Relaxed structures from a DFT study of these cases:
- bulk wurtzite AlN; stress-free
- bulk tetragonal MoSi2; stress-free
- a shorted capacitor of wurtzite AlN (0001) between MoSi2(110) electrodes; 8 cation planes thick, tetragonal MoSi2 strained to fit the film, abrupt single-domain model

They can include metastable forms, forms that only their symmetry keeps from distorting, and reference structures, such as a clean host or a free molecule. Many lattices were held, and may come from another functional. Learned potentials proposed many of the starting structures, and made any amorphous part.

An electrode's bulk crystal (MoSi2), relaxed in r2SCAN+rVV10 with the lattice free:
{"group": "I4/mmm", "cell": {"a": 3.198, "c": 7.811}, "sites": [["Mo", "2a", 0, 0, 0], ["Si", "4e", 0, 0, 0.3352]]}

A periodic stack of film and electrode (72 Al, 20 Mo, 72 N and 40 Si atoms), relaxed in r2SCAN+rVV10 with its third lattice vector free:
204
Lattice="9.302 0 0 -4.651 8.0558 0 3.0888 0.456 31.7353" pbc="T T T"
Al 1.585 8.034 0.002
Al 3.089 0.018 0.083
Al -3.049 5.348 0.13
Al 0.044 5.276 0.088
N 1.621 2.68 1.798
N 3.156 5.369 1.832
N 4.694 8.052 1.84
N 4.717 2.667 1.857
N 7.812 2.654 1.853
N 1.585 8.029 1.892
N 0.056 5.338 1.953
N 6.24 5.347 1.97
N -1.507 8.05 1.95
Al 3.157 3.57 2.426
Al 1.584 0.905 2.451
Al 4.701 0.887 2.486
Al 7.799 0.873 2.453
Al 0.068 3.533 2.458
Al 6.266 3.538 2.482
Al 1.611 6.241 2.48
Al -1.494 6.252 2.507
Al 4.683 6.272 2.473
N 3.155 3.566 4.338
N 1.592 0.887 4.357
N 4.705 0.882 4.375
N 7.801 0.874 4.356
N 0.057 3.549 4.361
N 6.258 3.552 4.373
N -1.497 6.249 4.391
N 1.609 6.246 4.372
N 4.695 6.256 4.367
Al 0.055 5.344 4.949
Al 6.249 5.351 4.946
Al -1.505 8.046 4.948
Al 1.608 2.67 4.951
Al 4.7 2.671 4.953
Al 7.809 2.66 4.954
Al 3.154 5.35 4.954
Al 1.603 8.037 4.953
Al 4.7 8.045 4.953
N 1.606 2.669 6.848
N 4.699 2.67 6.848
N 0.053 5.349 6.848
N 3.152 5.349 6.849
N 6.249 5.351 6.845
N -1.502 8.041 6.847
N 1.601 8.038 6.849
N 4.701 8.04 6.849
N 7.804 2.665 6.851
Al 1.601 0.878 7.437
Al 4.701 0.878 7.432
Al 7.801 0.876 7.438
Al 0.053 3.561 7.436
Al 3.153 3.562 7.442
Al 6.252 3.563 7.432
Al -1.501 6.247 7.426
Al 1.601 6.247 7.433
Al 4.702 6.247 7.433
N 1.601 0.876 9.334
N 4.702 0.876 9.329
N 7.801 0.875 9.334
N 0.052 3.56 9.334
N 3.153 3.561 9.337
N 6.252 3.562 9.33
N -1.501 6.246 9.327
N 1.602 6.248 9.331
N 4.702 6.246 9.329
Al 1.603 2.665 9.921
Al 4.704 2.664 9.92
Al 7.8 2.665 9.916
Al 0.05 5.354 9.914
Al 3.153 5.354 9.919
Al 6.251 5.353 9.919
Al -1.497 8.036 9.917
Al 1.599 8.037 9.922
Al 4.701 8.034 9.918
N 1.604 2.665 11.82
N 4.705 2.663 11.816
N 7.798 2.665 11.813
N 0.05 5.356 11.812
N 3.153 5.355 11.816
N 6.248 5.354 11.82
N -1.495 8.036 11.815
N 1.6 8.037 11.821
N 4.7 8.034 11.816
Al 1.603 0.867 12.397
Al 4.702 0.876 12.417
Al 7.803 0.875 12.405
Al 0.046 3.565 12.387
Al 3.16 3.565 12.396
Al 6.25 3.563 12.407
Al -1.501 6.248 12.408
Al 1.601 6.247 12.405
Al 4.7 6.249 12.415
N 1.603 0.861 14.29
N 4.705 0.874 14.32
N 7.807 0.875 14.304
N 0.043 3.566 14.276
N 3.166 3.568 14.289
N 6.25 3.567 14.304
N -1.505 6.246 14.304
N 1.605 6.244 14.303
N 4.694 6.252 14.326
Al 1.604 2.666 14.824
Al 4.707 2.67 14.911
Al 7.8 2.669 14.876
Al 3.145 5.345 14.899
Al 0.049 5.353 14.876
Al 6.25 5.353 14.903
Al -1.5 8.031 14.91
Al 1.609 8.032 14.901
Al 4.705 8.047 14.901
N 1.599 2.67 16.676
N 4.71 2.678 16.81
N 7.803 2.67 16.766
N 3.142 5.346 16.837
N 0.051 5.352 16.766
N 6.23 5.366 16.81
N -1.507 8.024 16.808
N 1.633 8.019 16.802
N 4.702 8.052 16.842
Al 0.071 3.551 17.335
Al 1.626 0.939 17.387
Al 4.71 0.869 17.446
Al 7.796 0.906 17.412
Al 3.111 3.513 17.388
Al 6.281 3.571 17.44
Al -1.491 6.217 17.443
Al 1.577 6.237 17.41
Al 4.685 6.258 17.403
Si 2.778 1.996 19.733
Si 0.405 3.364 19.774
Mo 9.678 0.598 19.854
Si 7.35 2.042 19.856
Si 5.108 3.323 19.907
Mo 2.787 4.77 19.858
Si 0.374 6.065 19.862
Si -1.85 7.364 19.903
Mo 7.377 4.711 19.978
Si 5.093 6.027 19.976
Si 2.706 7.398 20.012
Mo 5.074 0.668 20.057
Si 8.576 1.333 22.048
Mo 1.582 2.686 22.016
Si 3.901 1.345 22.09
Mo 6.244 2.683 22.126
Si 3.884 4.048 22.073
Si 8.562 4.029 22.055
Si 1.594 5.365 22.067
Si 6.253 5.356 22.126
Mo -0.734 6.7 22.133
Mo 3.921 6.707 22.139
Si 6.21 8.061 22.068
Si 1.594 8.046 22.172
Mo 5.075 0.657 24.341
Mo 9.727 0.685 24.299
Si 2.73 2.037 24.317
Si 7.416 1.998 24.336
Si 5.072 3.325 24.328
Si 9.723 3.363 24.325
Mo 2.737 4.703 24.314
Mo 7.412 4.686 24.316
Si 7.424 7.356 24.341
Si 0.418 6.035 24.402
Si 5.057 6.068 24.352
Si 2.764 7.38 24.417
Si 6.194 5.174 26.449
Si 6.276 8.243 26.44
Mo 1.598 2.701 26.478
Mo 6.231 2.668 26.475
Si 3.836 4.081 26.54
Si 3.975 1.29 26.558
Mo -0.798 6.713 26.554
Mo 3.972 6.705 26.551
Si 8.582 1.375 26.69
Si 8.548 3.989 26.706
Si 1.589 5.405 26.714
Si 1.59 8.016 26.709
Si 6.251 6.71 28.171
Si 4.975 3.255 28.544
Si 2.827 2.076 28.608
Mo 5.047 0.759 28.815
Mo 9.971 0.833 28.764
Mo 7.131 4.523 28.799
Mo 2.809 4.606 28.822
Si 7.543 0.999 29.395
Si 9.59 4.41 29.396
Si 4.143 6.724 29.416
Si 8.386 6.687 29.408
Si 1.57 6.69 29.58
N 6.346 4.067 31.015
N 4.71 1.321 31.097
N 10.804 1.292 31.061
N 3.135 4.036 31.098
N 7.852 6.733 31.149
N 7.737 1.325 31.179
N 9.394 4.041 31.174
N 4.632 6.67 31.165
N 1.594 6.706 31.381
Al 3.118 0.502 31.633
Al 4.736 3.147 31.556
Al 6.257 5.808 31.646
Al 1.635 3.073 31.655
Al 7.799 3.144 31.687
